Relaxed structures: Pm-3m ThTe(110) on P63mc InN(10-10)

5 cells of ThTe(110) on 5 of InN(10-10), with [1-11] along [1-21-3]; the film is strained by +1.1% and −4.5% in the plane and +1.6% along its normal. The learned potential PET-MAD placed the film on the substrate, for up to three pairs of terminations. DFT then relaxed up to 6 Å on each side of the interface, with the rest of the substrate held and the rest of the film rigid, and the same atoms of each slab alone.

The interface (80 In, 80 N, 25 Te and 25 Th atoms), relaxed in r2SCAN+rVV10:
210
Lattice="3.5404 5.723 0 -14.1617 5.723 0 0 0 50.4" pbc="T T F"
N -5.312 3.538 6.872
N -1.771 3.538 6.872
N 1.769 3.538 6.872
N -8.852 9.261 6.872
N -5.312 9.261 6.872
In -12.393 5.551 7.16
In -8.853 5.551 7.16
In -5.313 5.551 7.16
In -1.772 5.551 7.16
In 1.768 5.551 7.16
In -7.081 2.881 7.802
In -3.54 2.881 7.802
In 0 2.881 7.802
In -10.621 8.604 7.802
In -7.081 8.604 7.802
N -0.002 0.724 7.886
N -10.623 6.447 7.886
N -7.083 6.447 7.886
N -3.542 6.447 7.886
N -0.002 6.447 7.886
N -7.081 3.559 9.92
N -3.541 3.559 9.92
N -0.001 3.559 9.92
N -10.622 9.282 9.92
N -7.081 9.282 9.92
In -10.622 5.714 9.988
In -7.082 5.714 9.988
In -3.541 5.714 9.988
In -0.001 5.714 9.988
In -10.622 11.437 9.988
In -5.311 2.888 10.937
In -1.771 2.888 10.937
In 1.77 2.888 10.937
N -12.393 6.438 10.947
N -8.852 6.438 10.947
N -5.312 6.438 10.947
N -1.772 6.438 10.947
N 1.769 6.438 10.947
In -8.851 8.611 10.937
In -5.311 8.611 10.937
N -5.311 3.566 12.992
N -1.77 3.566 12.992
N 1.77 3.566 12.992
In -12.391 5.734 12.992
In -8.851 5.734 12.992
In -5.311 5.734 12.992
In -1.77 5.734 12.992
In 1.77 5.734 12.992
N -8.851 9.289 12.992
N -5.311 9.289 12.992
N 0 0.705 14.015
In -7.081 2.872 14.015
In -3.54 2.872 14.015
In 0 2.872 14.015
N -10.621 6.428 14.015
N -7.081 6.428 14.015
N -3.54 6.428 14.015
N 0 6.428 14.015
In -10.621 8.595 14.015
In -7.081 8.595 14.015
In 0 0.011 16.059
N -7.081 3.566 16.059
N -3.54 3.566 16.059
N 0 3.566 16.059
In -10.621 5.734 16.059
In -7.081 5.734 16.059
In -3.54 5.734 16.059
In 0 5.734 16.059
N -10.621 9.289 16.059
N -7.081 9.289 16.059
In -5.311 2.872 17.081
In -1.77 2.872 17.081
In 1.77 2.872 17.081
N -12.391 6.428 17.081
N -8.851 6.428 17.081
N -5.311 6.428 17.081
N -1.77 6.428 17.081
N 1.77 6.428 17.081
In -8.851 8.595 17.081
In -5.311 8.595 17.081
N -5.311 3.566 19.125
N -1.77 3.566 19.125
N 1.77 3.566 19.125
In -12.391 5.734 19.125
In -8.851 5.734 19.125
In -5.311 5.734 19.125
In -1.77 5.734 19.125
In 1.77 5.734 19.125
N -8.851 9.289 19.125
N -5.311 9.289 19.125
N 0 0.705 20.147
In -7.081 2.872 20.147
In -3.54 2.872 20.147
In 0 2.872 20.147
N -10.621 6.428 20.147
N -7.081 6.428 20.147
N -3.54 6.428 20.147
N 0 6.428 20.147
In -10.621 8.595 20.147
In -7.081 8.595 20.147
In 0 0.011 22.191
N -7.081 3.566 22.191
N -3.54 3.566 22.191
N 0 3.566 22.191
In -10.621 5.734 22.191
In -7.081 5.734 22.191
In -3.54 5.734 22.191
In 0 5.734 22.191
N -10.621 9.289 22.191
N -7.081 9.289 22.191
In -5.311 2.872 23.213
In -1.77 2.872 23.213
In 1.77 2.872 23.213
N -12.391 6.428 23.213
N -8.851 6.428 23.213
N -5.311 6.428 23.213
N -1.77 6.428 23.213
N 1.77 6.428 23.213
In -8.851 8.595 23.213
In -5.311 8.595 23.213
N -5.279 3.589 25.249
In -12.356 5.713 25.233
In -1.747 5.731 25.231
In 1.733 5.715 25.229
In -5.34 5.756 25.245
N -8.866 3.586 25.267
N -1.774 3.571 25.254
N 1.775 3.552 25.263
In -8.845 5.751 25.292
N -8.861 9.273 25.269
N -0.002 0.742 26.153
In -3.524 2.815 26.226
In -7.069 2.925 26.225
N -3.533 6.478 26.192
In -10.621 8.499 26.227
In -0.013 2.909 26.269
In -7.091 8.642 26.314
N -10.626 6.342 26.429
N -0.01 6.381 26.377
N -7.08 6.47 26.369
In -10.641 11.324 28.04
In -3.472 5.68 28.121
N -7.004 3.688 28.239
N -3.443 3.524 28.277
N -0.044 3.587 28.329
N -10.633 9.171 28.27
In -6.991 5.848 28.43
N -7.132 9.27 28.394
In -10.668 5.733 28.549
In -0.027 5.745 28.481
In 1.73 2.822 29.216
In -5.25 2.968 29.196
N 1.905 6.204 29.397
N -5.077 6.445 29.432
In -5.267 8.761 29.361
In -1.755 2.881 29.519
N -12.657 6.386 29.455
N -1.918 6.508 29.485
In -8.897 8.732 29.58
N -8.79 6.146 29.789
Th -0.206 0.422 31.093
Th -3.578 6.741 31.088
Th -8.316 5.161 31.747
Te -5.199 4.045 32.197
Te 1.335 3.21 32.31
Te -11.389 5.475 32.543
Te -0.044 6.557 32.499
Te -6.477 7.751 32.528
Th -1.856 3.695 32.614
Th -9.655 8.376 32.611
Th -4.396 2.563 35.099
Th 0.602 4.896 35.138
Th -5.783 6.013 35.139
Th -12.148 7.186 35.142
Te -7.55 3.186 35.227
Te -2.61 5.419 35.237
Te -8.951 6.615 35.241
Th -7.172 9.459 35.176
Te -10.365 10.027 35.249
Te -1.177 2.06 35.258
Th -0.454 0.305 37.912
Te 1.316 3.167 37.912
Th -1.871 3.739 37.912
Te -5.057 4.312 37.912
Th -8.243 4.884 37.912
Te -11.43 5.456 37.912
Te -0.1 6.601 37.912
Th -3.287 7.173 37.912
Te -6.473 7.746 37.912
Th -9.659 8.318 37.912
Te -1.167 2.028 40.625
Te -7.54 3.172 40.625
Te -2.583 5.462 40.625
Te -8.956 6.606 40.625
Te -10.372 10.04 40.625
Th -4.354 2.603 40.705
Th 0.602 4.893 40.705
Th -5.77 6.037 40.705
Th -12.143 7.182 40.705
Th -7.186 9.471 40.705
Th -0.467 0.313 43.205
Th -1.883 3.747 43.205
Th -8.256 4.892 43.205
Th -3.299 7.181 43.205
Th -9.672 8.326 43.205
Te 1.307 3.178 43.541
Te -5.066 4.322 43.541
Te -11.438 5.467 43.541
Te -0.109 6.611 43.541
Te -6.482 7.756 43.541

The strained slab of Pm-3m ThTe(110) alone (25 Te and 25 Th atoms), relaxed in r2SCAN+rVV10:
50
Lattice="3.5404 5.723 0 -14.1617 5.723 0 0 0 25.6" pbc="T T F"
Te 1.321 3.187 7.205
Te -5.051 4.332 7.205
Te -11.424 5.477 7.205
Te -0.094 6.621 7.205
Te -6.467 7.766 7.205
Th -0.449 0.323 7.485
Th -1.866 3.757 7.485
Th -8.238 4.902 7.485
Th -3.282 7.191 7.485
Th -9.655 8.336 7.485
Th -4.342 2.613 10.009
Th 0.615 4.902 10.01
Th -5.758 6.046 10.01
Th -12.13 7.191 10.009
Th -7.174 9.48 10.01
Te -1.155 2.041 10.074
Te -7.528 3.185 10.074
Te -2.571 5.475 10.074
Te -8.944 6.619 10.074
Te -10.36 10.053 10.074
Th -0.445 0.323 12.802
Te 1.325 3.185 12.802
Th -1.861 3.757 12.802
Te -5.047 4.329 12.802
Th -8.234 4.902 12.802
Te -11.42 5.474 12.802
Te -0.091 6.619 12.802
Th -3.277 7.191 12.802
Te -6.464 7.763 12.802
Th -9.65 8.335 12.802
Te -1.157 2.046 15.515
Te -7.53 3.19 15.515
Te -2.574 5.479 15.515
Te -8.946 6.624 15.515
Te -10.363 10.058 15.515
Th -4.345 2.621 15.595
Th 0.612 4.91 15.595
Th -5.761 6.055 15.595
Th -12.133 7.199 15.595
Th -7.177 9.489 15.595
Th -0.457 0.331 18.095
Th -1.873 3.765 18.095
Th -8.246 4.909 18.095
Th -3.289 7.199 18.095
Th -9.662 8.343 18.095
Te 1.317 3.195 18.431
Te -5.056 4.34 18.431
Te -11.429 5.484 18.431
Te -0.099 6.629 18.431
Te -6.472 7.774 18.431
